Relaxed structures from a DFT study of these cases:
- a 2-atom Pd cluster on graphene
- a single Pd adatom on graphene
- a 3-atom Pd cluster on graphene
- a 4-atom Pd cluster on graphene
- a 5-atom Pd cluster on graphene
- a 6-atom Pd cluster on graphene

They can include metastable forms and reference structures, such as a clean host or a free molecule. Learned potentials proposed many of the starting structures, and made any amorphous part.

A slab (C50Pd4), relaxed in r2SCAN+rVV10:
54
Lattice="12.2745 0 0 6.1372 10.63 0 0 0 18.5" pbc="T T F"
C 0.002 0.004 1.934
C 2.455 0.001 1.879
C 4.909 0.001 1.895
C 1.229 0.71 1.885
C 3.682 0.708 1.885
C 6.135 0.71 1.922
C 11.049 0.712 1.928
C 1.226 2.125 1.885
C 3.681 2.122 1.927
C 8.594 2.125 1.922
C 11.047 2.127 1.886
C 2.453 2.83 1.934
C 9.82 2.834 1.896
C 12.274 2.834 1.88
C 9.821 4.252 1.888
C 12.273 4.251 1.895
C 8.6 4.959 1.947
C 11.047 4.96 1.875
C 8.599 6.379 1.939
C 11.046 6.377 1.872
C 9.821 7.088 1.872
C 12.268 7.086 1.94
C 9.82 8.504 1.874
C 12.267 8.505 1.946
C 8.594 9.214 1.895
C 11.046 9.213 1.887
C 7.362 0.005 1.962
C 9.819 0.008 1.983
C 8.59 0.712 1.951
C 6.139 2.123 1.95
C 4.91 2.827 1.983
C 7.367 2.83 1.962
C 7.377 4.243 2.031
C 14.72 4.241 2.031
C 13.494 4.959 1.989
C 7.373 8.506 1.988
C 6.147 9.223 2.032
C 13.489 9.222 2.03
C 4.91 4.231 2.118
C 13.482 6.371 2.064
C 7.384 7.094 2.064
C 15.957 9.234 2.118
C 3.676 4.932 2.196
C 6.147 4.941 2.193
C 14.719 8.524 2.193
C 17.19 8.533 2.197
C 6.17 6.377 2.306
C 14.697 7.088 2.307
C 3.669 6.354 2.432
C 4.923 7.111 2.432
Pd 6.384 5.624 4.327
Pd 14.484 7.833 4.329
Pd 3.621 5.547 4.406
Pd 4.972 7.911 4.407

A slab (C50Pd4, net moment 2 μB), relaxed in r2SCAN+rVV10:
54
Lattice="12.2745 0 0 6.1372 10.63 0 0 0 18.5" pbc="T T F"
C 8.592 2.126 1.931
C 0.006 -0.001 2.005
C 2.457 -0.001 2.004
C 1.231 0.709 1.998
C 3.681 0.708 2.01
C 6.132 0.698 2.009
C 8.589 0.706 2.008
C 11.059 0.709 2.01
C 1.231 2.126 1.988
C 3.68 2.126 2.012
C 6.128 2.122 2.048
C 11.062 2.123 1.986
C 2.456 2.836 1.994
C 4.902 2.838 2.022
C 7.364 2.839 2.007
C 9.823 2.833 2.008
C 12.281 2.835 1.98
C 2.455 4.252 1.985
C 4.906 4.255 1.989
C 7.36 4.267 1.985
C 9.821 4.261 2.049
C 12.279 4.254 1.99
C 3.682 4.962 1.983
C 6.134 4.967 1.979
C 8.585 4.971 2.01
C 11.054 4.966 2.023
C 13.503 4.961 1.984
C 3.682 6.378 1.984
C 6.136 6.381 1.987
C 8.59 6.384 2.005
C 11.048 6.38 2.012
C 13.502 6.378 1.984
C 4.908 7.087 1.993
C 7.363 7.09 1.998
C 9.82 7.088 2.011
C 12.275 7.085 1.994
C 14.729 7.086 1.983
C 4.911 8.502 2.012
C 7.364 8.506 2.004
C 9.818 8.503 2.005
C 12.272 8.501 1.988
C 14.729 8.499 1.99
C 6.139 9.212 2.01
C 8.592 9.213 2.005
C 11.046 9.21 1.998
C 13.498 9.207 1.98
C 15.957 9.204 2.023
C 11.043 10.625 2.005
C 13.491 10.619 1.986
C 15.964 10.624 2.049
Pd 9.039 0.666 4.257
Pd 7.104 2.474 4.257
Pd 9.633 3.246 4.257
Pd 8.592 2.127 6.31

A slab (C50Pd4, net moment 2 μB), relaxed in r2SCAN+rVV10:
54
Lattice="12.2745 0 0 6.1372 10.63 0 0 0 18.5" pbc="T T F"
C 3.685 4.961 1.946
C 13.508 4.964 1.948
C 3.683 6.379 1.931
C 6.136 6.378 1.943
C 4.91 7.087 1.933
C 14.731 7.088 1.947
C 4.91 8.503 1.942
C 1.229 0.7 2.037
C 6.136 0.708 2.041
C 8.59 0.701 2.015
C 11.047 0.702 1.964
C 3.685 2.126 2.03
C 6.135 2.125 2.023
C 8.582 2.12 2.043
C 11.045 2.111 1.995
C 2.464 2.838 2.024
C 4.91 2.835 2.005
C 7.357 2.836 2.015
C 9.814 2.832 2.033
C 12.278 2.833 2.045
C 2.461 4.253 1.962
C 4.91 4.251 1.967
C 7.359 4.252 1.972
C 9.806 4.258 1.999
C 12.288 4.26 1.989
C 6.136 4.961 1.956
C 8.586 4.964 1.969
C 11.047 4.965 2.045
C 8.589 6.383 1.988
C 13.505 6.383 1.963
C 7.363 7.088 1.968
C 9.813 7.093 2.04
C 12.282 7.093 2.025
C 7.365 8.504 1.987
C 9.818 8.506 2.044
C 12.275 8.507 2.032
C 14.729 8.505 1.968
C 6.138 9.211 1.965
C 8.591 9.212 2.025
C 13.503 9.213 2.006
C 15.957 9.211 1.954
C 6.139 10.624 1.982
C 8.593 10.628 2.042
C 13.5 10.628 2.023
C 15.954 10.625 1.97
C 4.909 0 2.053
C 3.683 0.708 2.052
C 1.237 2.121 2.067
C 11.047 6.389 2.07
C 11.047 9.214 2.053
Pd 9.794 2.813 4.321
Pd 12.436 2.798 4.29
Pd 11.097 5.109 4.298
Pd 11.14 3.585 6.354

A slab (C50Pd4, net moment 0.6 μB), relaxed in PBEsol:
54
Lattice="12.294 0 0 6.147 10.6469 0 0 0 18.5294" pbc="T T F"
C 4.916 0.001 1.842
C 3.689 0.709 1.842
C 0.001 0.001 1.912
C 2.46 0 1.868
C 7.375 0 1.876
C 9.834 0.003 1.913
C 1.231 0.71 1.875
C 6.146 0.71 1.868
C 8.604 0.709 1.912
C 11.066 0.707 1.913
C 1.232 2.128 1.871
C 3.689 2.128 1.868
C 11.071 2.124 1.946
C 2.46 2.838 1.876
C 12.299 2.837 1.919
C 2.459 4.257 1.912
C 12.302 4.256 1.947
C 13.527 4.969 1.914
C 13.52 6.388 1.914
C 12.294 7.099 1.913
C 14.745 7.101 1.947
C 12.293 8.519 1.876
C 14.748 8.52 1.919
C 11.064 9.228 1.869
C 13.521 9.229 1.872
C 15.976 9.233 1.946
C 6.145 2.124 1.953
C 8.608 2.122 2.007
C 4.914 2.835 1.953
C 3.681 4.967 2.007
C 11.072 6.39 2.007
C 9.839 8.522 1.953
C 6.145 9.235 2.006
C 8.608 9.233 1.953
C 7.376 2.821 2.084
C 9.845 2.82 2.051
C 4.902 4.249 2.085
C 11.086 4.97 2.052
C 15.961 6.387 2.052
C 9.851 7.108 2.085
C 7.377 8.536 2.084
C 17.202 8.537 2.051
C 9.867 4.24 2.195
C 4.886 7.116 2.195
C 7.372 4.229 2.324
C 6.124 4.95 2.324
C 8.629 6.407 2.324
C 7.381 7.128 2.323
C 8.631 4.954 2.382
C 6.122 6.403 2.382
Pd 9.366 4.528 4.311
Pd 5.39 6.827 4.311
Pd 6.685 4.481 4.384
Pd 8.07 6.874 4.384

A slab (C50Pd4, net moment 0.5 μB), relaxed in rev-vdW-DF2:
54
Lattice="12.3195 0 0 6.1598 10.669 0 0 0 18.5679" pbc="T T F"
C 0.001 0 1.919
C 2.465 0 1.883
C 4.927 0.001 1.861
C 7.391 0 1.889
C 9.854 0.003 1.918
C 1.233 0.711 1.889
C 3.697 0.711 1.861
C 6.159 0.712 1.884
C 8.622 0.711 1.919
C 11.088 0.709 1.918
C 1.234 2.132 1.885
C 3.696 2.133 1.884
C 11.094 2.129 1.947
C 2.465 2.844 1.89
C 12.324 2.843 1.924
C 2.464 4.266 1.921
C 12.327 4.265 1.949
C 13.554 4.98 1.92
C 13.549 6.401 1.921
C 12.319 7.114 1.922
C 14.776 7.115 1.949
C 12.319 8.536 1.891
C 14.779 8.538 1.924
C 11.087 9.247 1.885
C 13.549 9.248 1.886
C 16.009 9.252 1.947
C 6.158 2.129 1.961
C 8.626 2.128 2.005
C 4.924 2.841 1.961
C 9.865 2.828 2.045
C 3.689 4.977 2.007
C 11.107 4.98 2.047
C 11.094 6.403 2.008
C 15.996 6.401 2.047
C 9.859 8.539 1.962
C 17.238 8.552 2.045
C 6.158 9.253 2.005
C 8.625 9.251 1.96
C 7.391 2.829 2.082
C 4.914 4.259 2.083
C 9.869 7.121 2.084
C 7.392 8.551 2.082
C 9.884 4.251 2.188
C 4.899 7.13 2.188
C 7.387 4.241 2.317
C 6.139 4.962 2.318
C 8.645 6.419 2.318
C 7.396 7.14 2.317
C 8.647 4.965 2.374
C 6.136 6.415 2.374
Pd 9.406 4.524 4.349
Pd 5.381 6.854 4.349
Pd 6.687 4.469 4.426
Pd 8.1 6.908 4.426

A slab (C50Pd4, net moment 2 μB), relaxed in PBEsol:
54
Lattice="12.294 0 0 6.147 10.6469 0 0 0 18.5294" pbc="T T F"
C 2.461 -0.001 1.99
C 1.234 0.71 1.988
C 3.687 0.709 2.003
C 6.139 0.697 2.035
C 11.08 0.71 2.034
C 1.233 2.129 1.977
C 3.685 2.13 2.007
C 8.606 2.129 1.974
C 11.084 2.125 2.01
C 2.459 2.841 1.978
C 4.907 2.844 2.034
C 12.302 2.839 1.981
C 2.459 4.259 1.964
C 4.913 4.262 1.986
C 7.371 4.277 2.011
C 12.299 4.261 1.985
C 3.687 4.969 1.964
C 6.143 4.976 1.981
C 8.598 4.982 2.035
C 11.074 4.975 2.034
C 13.524 4.969 1.964
C 3.688 6.389 1.965
C 6.145 6.392 1.977
C 8.603 6.396 2.007
C 11.066 6.391 2.007
C 13.523 6.388 1.964
C 4.916 7.098 1.978
C 7.374 7.102 1.989
C 9.835 7.1 2.004
C 12.295 7.097 1.978
C 14.753 7.097 1.964
C 4.919 8.514 2.007
C 7.376 8.52 1.991
C 9.833 8.516 1.991
C 12.291 8.514 1.977
C 14.752 8.512 1.986
C 6.148 9.226 2.003
C 8.606 9.227 1.99
C 11.062 9.223 1.989
C 13.519 9.22 1.981
C 15.983 9.216 2.034
C 6.155 10.646 2.006
C 11.059 10.641 2.006
C 13.51 10.633 2.011
C 8.601 0.706 2.051
C 6.134 2.125 2.09
C 7.375 2.845 2.051
C 9.841 2.838 2.051
C 9.838 4.272 2.09
C 15.992 10.638 2.09
Pd 9.065 0.682 4.21
Pd 7.122 2.457 4.21
Pd 9.631 3.253 4.209
Pd 8.606 2.131 6.266

A slab (C50Pd4, net moment 2 μB), relaxed in rev-vdW-DF2:
54
Lattice="12.3195 0 0 6.1598 10.669 0 0 0 18.5679" pbc="T T F"
C 2.466 -0.001 2.007
C 1.235 0.711 2
C 3.694 0.71 2.014
C 6.153 0.7 2.023
C 8.619 0.709 2.039
C 11.1 0.711 2.023
C 1.235 2.133 1.988
C 3.693 2.134 2.015
C 8.624 2.134 1.959
C 11.104 2.129 2.001
C 2.464 2.846 1.992
C 4.92 2.849 2.031
C 9.86 2.843 2.038
C 12.327 2.845 1.983
C 7.392 2.85 2.039
C 2.464 4.267 1.982
C 4.924 4.271 1.992
C 7.387 4.284 2.002
C 12.324 4.27 1.992
C 3.695 4.979 1.981
C 6.156 4.985 1.984
C 8.617 4.991 2.024
C 11.095 4.984 2.031
C 13.552 4.979 1.981
C 3.696 6.402 1.982
C 6.158 6.405 1.988
C 8.621 6.408 2.011
C 11.089 6.404 2.015
C 13.551 6.401 1.982
C 4.926 7.113 1.993
C 7.39 7.116 2
C 9.856 7.115 2.014
C 12.32 7.111 1.993
C 14.783 7.112 1.981
C 4.929 8.533 2.015
C 7.391 8.537 2.007
C 9.854 8.534 2.007
C 12.317 8.533 1.988
C 14.783 8.53 1.992
C 6.161 9.245 2.014
C 8.624 9.246 2.008
C 11.086 9.243 2
C 13.548 9.241 1.984
C 16.016 9.237 2.031
C 6.166 10.668 2.011
C 11.083 10.664 2.011
C 13.54 10.657 2.002
C 6.15 2.13 2.07
C 9.857 4.278 2.071
C 16.023 10.663 2.071
Pd 9.076 0.664 4.28
Pd 7.123 2.479 4.28
Pd 9.672 3.263 4.28
Pd 8.624 2.136 6.356

A slab (C50Pd5, net moment 1 μB), relaxed in r2SCAN+rVV10:
55
Lattice="12.2745 0 0 6.1372 10.63 0 0 0 18.5" pbc="T T F"
C 13.502 4.961 1.85
C 2.458 0.006 1.917
C 9.821 0.003 1.941
C 12.276 0.01 1.943
C 1.23 0.715 1.899
C 3.684 0.711 1.886
C 6.134 0.701 1.917
C 8.591 0.704 1.939
C 11.046 0.713 1.922
C 1.229 2.128 1.859
C 3.681 2.126 1.894
C 11.051 2.127 1.906
C 2.454 2.835 1.867
C 12.275 2.836 1.869
C 12.276 4.253 1.864
C 14.728 4.252 1.878
C 11.052 4.959 1.939
C 11.051 6.38 1.933
C 13.501 6.377 1.853
C 12.273 7.087 1.86
C 14.723 7.084 1.911
C 12.274 8.502 1.863
C 14.722 8.505 1.918
C 11.047 9.212 1.885
C 13.5 9.21 1.875
C 11.046 10.628 1.886
C 13.502 10.627 1.907
C 6.128 2.11 2.011
C 8.603 2.112 2.019
C 4.904 2.83 1.984
C 9.826 2.831 1.989
C 3.675 4.958 1.981
C 15.94 6.372 2.03
C 9.834 7.094 2.046
C 9.826 8.508 1.97
C 8.603 9.226 2.011
C 15.944 9.222 1.991
C 7.364 2.802 2.141
C 4.896 4.241 2.075
C 9.837 4.245 2.063
C 17.179 8.528 2.137
C 6.137 9.239 2.066
C 4.884 7.091 2.241
C 7.371 8.534 2.167
C 7.366 4.222 2.333
C 6.116 4.945 2.287
C 8.618 4.952 2.294
C 8.617 6.387 2.277
C 6.126 6.37 2.351
C 7.371 7.11 2.354
Pd 7.381 3.346 4.301
Pd 4.701 7.925 4.268
Pd 8.759 5.637 4.388
Pd 7.4 7.948 4.371
Pd 5.997 5.615 4.464

A slab (C50Pd5, net moment 2 μB), relaxed in r2SCAN+rVV10:
55
Lattice="12.2745 0 0 6.1372 10.63 0 0 0 18.5" pbc="T T F"
C 9.819 -0.001 1.926
C 12.274 0.002 1.925
C 8.597 0.706 1.95
C 11.048 0.709 1.926
C 11.048 2.125 1.925
C 9.826 2.836 1.941
C 9.824 4.252 1.917
C 8.602 4.965 1.942
C 11.046 4.963 1.899
C 8.599 6.381 1.903
C 11.046 6.378 1.872
C 7.375 7.092 1.942
C 9.823 7.089 1.864
C 12.273 7.088 1.882
C 7.367 8.507 1.917
C 9.819 8.504 1.873
C 12.273 8.504 1.873
C 14.726 8.506 1.934
C 6.142 9.218 1.941
C 8.593 9.211 1.899
C 11.048 9.211 1.882
C 13.502 9.213 1.89
C 15.958 9.217 1.95
C 13.501 10.626 1.933
C 1.225 0.705 1.951
C 3.677 0.692 2.027
C 6.139 0.691 2.013
C 8.608 2.121 1.998
C 13.491 2.12 1.997
C 12.27 2.834 1.952
C 12.268 4.251 1.952
C 13.484 4.965 2.028
C 13.494 6.383 1.964
C 14.715 7.097 2.015
C 17.188 8.52 1.998
C 8.588 10.625 1.952
C 11.047 10.621 1.963
C 2.432 2.822 2.123
C 7.386 2.839 2.127
C 7.385 4.261 2.056
C 6.158 4.973 2.149
C 6.156 6.391 2.056
C 4.924 7.103 2.127
C 3.662 2.105 2.182
C 6.147 2.106 2.202
C 14.701 4.246 2.183
C 15.944 6.397 2.204
C 4.903 2.819 2.291
C 4.919 4.258 2.293
C 3.666 4.962 2.293
Pd 6.931 2.413 4.28
Pd 4.324 6.919 4.28
Pd 4.25 2.317 4.357
Pd 2.905 4.643 4.358
Pd 5.648 4.677 4.407

A slab (C50Pd5, net moment 2 μB), relaxed in r2SCAN+rVV10:
55
Lattice="12.2745 0 0 6.1372 10.63 0 0 0 18.5" pbc="T T F"
C 2.455 0.001 1.93
C 1.228 0.707 1.913
C 11.048 0.706 1.938
C 1.229 2.121 1.925
C 12.276 2.827 1.937
C 7.363 8.504 1.944
C 6.138 9.212 1.931
C 8.592 9.214 1.943
C 6.136 10.627 1.916
C 4.909 0.003 1.978
C 7.364 0.004 1.998
C 3.683 0.709 1.953
C 6.138 0.711 1.997
C 8.593 0.708 1.989
C 3.683 2.124 1.975
C 6.136 2.127 2.007
C 8.588 2.122 2.016
C 11.045 2.119 1.96
C 2.458 2.828 1.977
C 4.91 2.835 2.004
C 7.363 2.834 2.026
C 9.817 2.822 2.033
C 2.464 4.245 2.04
C 12.275 4.236 2.016
C 4.91 4.251 2.011
C 7.359 4.252 2.033
C 3.69 4.963 2.021
C 6.135 4.962 2.01
C 3.688 6.378 1.998
C 6.136 6.377 1.986
C 8.584 6.379 2.022
C 4.912 7.088 1.973
C 7.362 7.088 1.979
C 9.812 7.093 2.033
C 14.739 7.092 2.014
C 4.91 8.504 1.952
C 9.815 8.509 1.983
C 14.732 8.508 1.996
C 11.045 9.222 2
C 13.507 9.22 2.014
C 15.96 9.214 1.965
C 15.955 10.629 1.964
C 9.806 4.243 2.101
C 8.578 4.964 2.06
C 11.045 4.95 2.112
C 13.508 4.959 2.068
C 11.038 6.387 2.12
C 13.519 6.386 2.069
C 12.283 7.1 2.119
C 12.276 8.522 2.051
Pd 10.538 4.545 4.295
Pd 13.373 4.816 4.31
Pd 11.813 6.888 4.27
Pd 12.08 2.862 5.513
Pd 11.904 5.231 6.415

A slab (C50Pd5, net moment 2 μB), relaxed in r2SCAN+rVV10:
55
Lattice="12.2745 0 0 6.1372 10.63 0 0 0 18.5" pbc="T T F"
C 9.818 4.25 1.943
C 8.594 4.96 1.947
C 11.045 4.96 1.938
C 8.592 6.377 1.938
C 11.042 6.376 1.934
C 9.818 7.087 1.935
C 0.001 0.001 1.973
C 2.455 -0.001 1.979
C 4.909 0 2.002
C 7.363 0.007 2.024
C 9.822 0.003 2
C 1.229 0.709 1.977
C 3.683 0.709 2.001
C 6.137 0.711 2.014
C 8.593 0.712 2.002
C 11.05 0.712 1.978
C 1.225 2.124 1.989
C 3.683 2.123 2.026
C 6.139 2.125 2.015
C 8.592 2.126 1.983
C 11.047 2.126 1.965
C 2.453 2.831 2.025
C 4.913 2.83 2.038
C 7.367 2.834 1.995
C 9.82 2.835 1.962
C 12.274 2.834 1.969
C 12.271 4.25 1.961
C 7.366 4.251 1.979
C 6.145 4.959 2.011
C 13.495 4.959 2.001
C 6.142 6.379 1.991
C 13.487 6.372 2.01
C 4.924 7.094 2.046
C 7.367 7.087 1.953
C 12.267 7.084 1.963
C 4.917 8.507 2.01
C 7.366 8.504 1.957
C 9.817 8.503 1.953
C 12.266 8.504 1.998
C 6.142 9.215 1.974
C 8.593 9.213 1.959
C 11.045 9.213 1.981
C 13.492 9.222 2.049
C 15.969 9.224 2.033
C 4.921 4.242 2.07
C 14.72 4.242 2.059
C 3.685 4.945 2.127
C 14.715 7.09 2.121
C 14.73 8.517 2.081
C 3.691 6.379 2.165
Pd 3.66 5.664 4.217
Pd 14.493 8.022 4.221
Pd 16.537 7.61 5.92
Pd 14.339 6.247 6.27
Pd 14.426 8.734 6.679

A slab (C50Pd5, net moment 1.3 μB), relaxed in r2SCAN+rVV10:
55
Lattice="12.2745 0 0 6.1372 10.63 0 0 0 18.5" pbc="T T F"
C 13.502 4.961 1.848
C 2.456 0.006 1.916
C 9.82 0.003 1.946
C 12.275 0.01 1.948
C 1.23 0.715 1.901
C 3.685 0.711 1.885
C 6.136 0.702 1.918
C 8.591 0.704 1.945
C 11.046 0.713 1.928
C 1.228 2.128 1.861
C 3.681 2.126 1.893
C 11.049 2.127 1.912
C 2.455 2.835 1.866
C 12.275 2.836 1.872
C 12.275 4.252 1.865
C 14.727 4.252 1.875
C 11.053 4.959 1.941
C 11.051 6.38 1.93
C 13.501 6.377 1.851
C 12.273 7.086 1.858
C 14.723 7.084 1.91
C 12.274 8.502 1.862
C 14.722 8.504 1.922
C 11.048 9.212 1.882
C 13.501 9.21 1.878
C 11.045 10.628 1.884
C 13.501 10.627 1.911
C 6.128 2.11 2.011
C 8.602 2.112 2.027
C 4.905 2.83 1.98
C 9.826 2.831 1.996
C 3.675 4.958 1.975
C 15.939 6.371 2.025
C 9.835 7.095 2.039
C 9.826 8.508 1.964
C 8.603 9.226 2.009
C 15.945 9.222 1.996
C 7.364 2.802 2.145
C 4.896 4.241 2.069
C 9.837 4.244 2.066
C 17.177 8.526 2.143
C 6.138 9.239 2.073
C 4.885 7.09 2.233
C 7.37 8.534 2.163
C 7.365 4.223 2.338
C 6.116 4.945 2.28
C 8.619 4.955 2.297
C 6.125 6.37 2.344
C 8.618 6.388 2.268
C 7.373 7.11 2.35
Pd 7.371 3.355 4.305
Pd 4.693 7.922 4.269
Pd 8.77 5.638 4.387
Pd 7.406 7.942 4.366
Pd 5.994 5.619 4.463

A slab (C50Pd5, net moment 2 μB), relaxed in r2SCAN+rVV10:
55
Lattice="12.2745 0 0 6.1372 10.63 0 0 0 18.5" pbc="T T F"
C 7.362 -0.001 1.88
C 3.688 0.705 1.912
C 6.137 0.708 1.878
C 6.135 2.125 1.908
C 4.914 2.834 1.928
C 4.916 4.251 1.949
C 6.139 4.962 1.934
C 3.686 6.381 1.942
C 6.139 6.377 1.931
C 4.91 7.086 1.921
C 7.365 7.084 1.933
C 14.73 7.091 1.922
C 4.909 8.499 1.939
C 7.369 8.499 1.947
C 9.82 8.506 1.908
C 12.274 8.507 1.882
C 14.728 8.505 1.878
C 8.595 9.209 1.925
C 11.047 9.213 1.879
C 13.501 9.213 1.867
C 15.953 9.21 1.918
C 8.601 10.625 1.949
C 11.049 10.629 1.873
C 8.585 0.704 1.957
C 3.691 2.121 1.951
C 8.574 2.122 2.029
C 7.358 2.835 1.96
C 7.36 4.253 1.962
C 3.699 4.966 1.999
C 8.583 4.966 2.006
C 8.589 6.382 1.962
C 11.042 6.396 2.032
C 13.504 6.396 2.006
C 9.816 7.092 1.96
C 12.276 7.095 1.961
C 6.141 9.196 1.997
C 15.942 10.62 1.999
C 1.246 0.696 2.058
C 2.475 2.825 2.061
C 2.475 4.249 2.126
C 9.797 4.265 2.126
C 6.15 10.614 2.123
C 11.034 0.689 2.188
C 1.247 2.115 2.151
C 9.793 2.84 2.179
C 11.029 4.981 2.182
C 13.513 4.981 2.194
C 11.031 2.124 2.274
C 12.283 2.829 2.279
C 12.268 4.267 2.279
Pd 11.689 0.145 4.262
Pd 10.259 2.432 4.348
Pd 14.296 4.686 4.27
Pd 11.602 4.768 4.349
Pd 13.008 2.406 4.406

A slab (C50Pd5, net moment 2 μB), relaxed in r2SCAN+rVV10:
55
Lattice="12.2745 0 0 6.1372 10.63 0 0 0 18.5" pbc="T T F"
C 9.82 0 1.94
C 12.274 0.003 1.928
C 1.228 0.711 1.929
C 11.046 0.708 1.923
C 1.229 2.127 1.923
C 3.682 2.126 1.949
C 11.05 2.124 1.928
C 2.455 2.835 1.936
C 12.277 2.833 1.929
C 2.455 4.252 1.949
C 2.455 0.004 1.957
C 4.91 0.003 1.98
C 3.683 0.71 1.96
C 6.137 0.705 1.976
C 8.592 0.705 1.957
C 6.134 2.12 1.99
C 8.595 2.119 1.982
C 4.908 2.831 1.973
C 7.363 2.817 2.029
C 9.824 2.83 1.966
C 4.904 4.249 1.992
C 9.831 4.243 2.026
C 12.278 4.25 1.957
C 3.678 4.96 1.973
C 11.054 4.956 2.011
C 13.503 4.96 1.96
C 13.504 6.377 1.98
C 15.949 6.378 1.99
C 4.894 7.094 2.029
C 12.28 7.087 2.015
C 14.726 7.088 1.976
C 7.362 8.519 2.027
C 12.277 8.505 2.006
C 14.728 8.505 1.972
C 17.179 8.51 1.983
C 6.136 9.219 1.966
C 8.591 9.221 2.012
C 11.05 9.217 2.015
C 13.501 9.212 1.979
C 15.954 9.214 1.958
C 13.502 10.629 1.972
C 7.358 4.239 2.112
C 6.121 4.952 2.065
C 6.122 6.379 2.112
C 11.063 6.374 2.066
C 9.839 7.098 2.148
C 9.824 8.52 2.066
C 8.602 4.944 2.151
C 8.6 6.383 2.224
C 7.355 7.103 2.152
Pd 9.234 6.747 4.246
Pd 7.749 4.428 4.331
Pd 6.484 6.626 4.33
Pd 5.87 4.81 6.095
Pd 8.008 6.04 6.48

A slab (C50Pd5, net moment 1.1 μB), relaxed in PBEsol:
55
Lattice="12.294 0 0 6.147 10.6469 0 0 0 18.5294" pbc="T T F"
C 1.231 2.132 1.84
C 2.459 2.84 1.842
C 12.294 4.259 1.845
C 13.524 4.969 1.823
C 13.523 6.387 1.828
C 12.293 7.098 1.836
C 12.293 8.516 1.842
C 2.461 0.007 1.906
C 1.232 0.716 1.891
C 3.691 0.712 1.868
C 6.145 0.702 1.913
C 8.605 0.705 1.95
C 11.063 0.714 1.928
C 3.688 2.13 1.874
C 11.066 2.131 1.907
C 12.295 2.84 1.855
C 14.751 4.259 1.852
C 11.07 4.967 1.932
C 11.069 6.39 1.919
C 14.746 7.095 1.899
C 14.746 8.517 1.917
C 11.065 9.226 1.865
C 13.523 9.225 1.865
C 11.063 10.644 1.868
C 13.523 10.643 1.907
C 9.836 0.003 1.953
C 12.295 0.012 1.952
C 6.137 2.112 2.021
C 8.617 2.113 2.043
C 4.913 2.834 1.978
C 9.841 2.835 2.003
C 3.681 4.966 1.969
C 15.963 6.381 2.03
C 9.852 7.107 2.046
C 9.841 8.522 1.959
C 8.618 9.242 2.014
C 15.97 9.236 2.009
C 4.903 4.247 2.078
C 9.854 4.251 2.079
C 6.148 9.257 2.098
C 7.376 2.801 2.177
C 17.204 8.543 2.17
C 7.384 8.553 2.198
C 6.121 4.948 2.324
C 8.636 4.96 2.333
C 8.637 6.4 2.308
C 4.888 7.101 2.269
C 7.377 4.225 2.378
C 6.133 6.379 2.402
C 7.386 7.125 2.4
Pd 7.372 3.377 4.302
Pd 4.721 7.934 4.257
Pd 8.76 5.646 4.381
Pd 7.41 7.945 4.364
Pd 6.009 5.637 4.46

A slab (C50Pd5, net moment 1.1 μB), relaxed in rev-vdW-DF2:
55
Lattice="12.3195 0 0 6.1598 10.669 0 0 0 18.5679" pbc="T T F"
C 13.552 4.979 1.843
C 13.551 6.4 1.844
C 2.465 0.006 1.918
C 1.234 0.718 1.904
C 3.698 0.713 1.884
C 6.158 0.704 1.92
C 8.623 0.707 1.95
C 11.086 0.715 1.933
C 1.233 2.136 1.861
C 3.695 2.134 1.891
C 11.089 2.135 1.915
C 2.464 2.846 1.863
C 12.32 2.847 1.872
C 2.463 4.268 1.871
C 12.32 4.268 1.862
C 11.092 4.977 1.939
C 11.091 6.403 1.926
C 12.318 7.112 1.851
C 14.778 7.11 1.905
C 12.318 8.533 1.856
C 14.777 8.535 1.919
C 11.088 9.245 1.878
C 13.55 9.244 1.875
C 11.086 10.667 1.882
C 13.551 10.665 1.913
C 9.856 0.003 1.952
C 12.32 0.01 1.954
C 6.151 2.118 2.02
C 8.634 2.119 2.038
C 4.924 2.84 1.984
C 9.861 2.841 2.002
C 3.69 4.977 1.976
C 15.999 6.395 2.03
C 9.87 7.121 2.045
C 9.861 8.539 1.964
C 8.634 9.26 2.016
C 16.004 9.255 2.004
C 4.916 4.257 2.08
C 9.873 4.26 2.076
C 6.16 9.273 2.087
C 7.391 2.812 2.168
C 7.398 8.566 2.187
C 17.241 8.558 2.162
C 6.137 4.962 2.315
C 8.652 4.972 2.324
C 8.651 6.412 2.299
C 4.9 7.116 2.261
C 7.393 4.238 2.37
C 6.147 6.394 2.389
C 7.4 7.137 2.386
Pd 7.398 3.361 4.34
Pd 4.706 7.965 4.3
Pd 8.813 5.655 4.422
Pd 7.434 7.979 4.403
Pd 6.013 5.643 4.505

A slab (C50Pd5, net moment 1.6 μB), relaxed in PBEsol:
55
Lattice="12.294 0 0 6.147 10.6469 0 0 0 18.5294" pbc="T T F"
C 2.459 0.004 1.942
C 9.836 0 1.915
C 12.294 0.003 1.902
C 1.23 0.712 1.902
C 3.689 0.711 1.947
C 8.606 0.707 1.942
C 11.064 0.709 1.894
C 1.232 2.131 1.895
C 3.689 2.129 1.938
C 11.067 2.128 1.902
C 2.459 2.84 1.918
C 12.296 2.839 1.902
C 2.459 4.259 1.938
C 12.297 4.257 1.942
C 13.525 4.969 1.947
C 15.98 9.229 1.942
C 4.918 0.003 1.971
C 6.146 0.706 1.971
C 6.143 2.123 2.003
C 8.609 2.121 1.983
C 4.916 2.834 1.983
C 9.841 2.834 1.96
C 9.848 4.248 2.045
C 4.911 4.255 2.018
C 3.683 4.969 1.983
C 11.072 4.963 2.014
C 13.526 6.387 1.971
C 15.974 6.388 2.003
C 12.3 7.098 2.011
C 14.749 7.1 1.971
C 7.373 8.534 2.045
C 12.296 8.519 1.998
C 14.751 8.518 1.96
C 17.206 8.525 1.983
C 6.145 9.235 1.96
C 8.605 9.236 2.014
C 11.068 9.232 2.011
C 13.523 9.227 1.964
C 13.523 10.645 1.96
C 7.375 2.82 2.059
C 6.128 4.957 2.119
C 11.082 6.384 2.077
C 4.9 7.107 2.059
C 9.84 8.535 2.077
C 7.368 4.242 2.17
C 8.619 4.948 2.211
C 6.128 6.389 2.17
C 7.365 7.119 2.211
C 9.858 7.111 2.177
C 8.616 6.394 2.275
Pd 9.244 6.756 4.239
Pd 7.793 4.442 4.306
Pd 6.514 6.659 4.306
Pd 5.907 4.832 6.058
Pd 8.035 6.058 6.446
